Relaxed point defects in Ni5Al4Si4 (P-43m)

Each is one defect in a periodic cell, named by the atoms that it adds and removes. Nearby atoms may have rearranged, and its site needn't be the most stable one. Unless it was free, the lattice is the bulk crystal's, which may come from another functional.

One Ni vacancy (Al16Ni19Si16), relaxed in r2SCAN:
51
Lattice="5.5173 -5.5173 -5.5173 5.5173 5.5173 -5.5173 5.5173 5.5173 5.5173" pbc="T T T"
Al 6.946 -1.421 -6.946
Si 6.921 1.406 -6.921
Al 9.606 1.429 -6.938
Ni 5.517 -2.735 -5.517
Ni 5.517 0 -5.517
Ni 8.276 0 -5.517
Ni 5.517 2.735 -5.517
Ni 11.035 2.759 -5.517
Al 4.153 4.153 -4.153
Si 4.13 -4.13 -4.13
Al 4.089 -1.421 -4.089
Si 6.921 -1.406 -4.114
Si 4.114 1.406 -4.114
Al 6.946 1.421 -4.089
Si 9.631 1.403 -4.111
Si 6.904 4.13 -4.13
Al 9.613 4.089 -4.089
Si 12.441 4.114 -4.114
Ni 5.517 0 -2.759
Ni 2.778 2.778 -2.778
Ni 11.035 5.517 -2.759
Ni 2.739 -2.739 -2.739
Ni 8.295 2.739 -2.739
Ni 5.517 5.517 -2.735
Al 1.364 -1.364 -1.364
Si 4.111 -1.403 -1.403
Al 6.938 -1.429 -1.429
Si 1.387 1.387 -1.387
Al 4.096 1.429 -1.429
Si 6.923 1.403 -1.403
Al 9.67 1.364 -1.364
Si 4.114 4.114 -1.406
Al 6.946 4.089 -1.421
Si 9.631 4.111 -1.403
Si 6.921 6.921 -1.406
Al 9.606 6.938 -1.429
Ni 2.782 0 0
Ni 5.517 0 0
Ni 8.252 0 0
Ni 5.517 2.759 0
Ni 5.517 5.517 0
Ni 8.276 5.517 0
Al 1.364 1.364 1.364
Si 4.111 1.403 1.403
Al 6.938 1.429 1.429
Al 4.089 4.089 1.421
Si 6.921 4.114 1.406
Al 6.946 6.946 1.421
Ni 2.739 2.739 2.739
Ni 5.517 5.517 2.735
Si 4.13 4.13 4.13
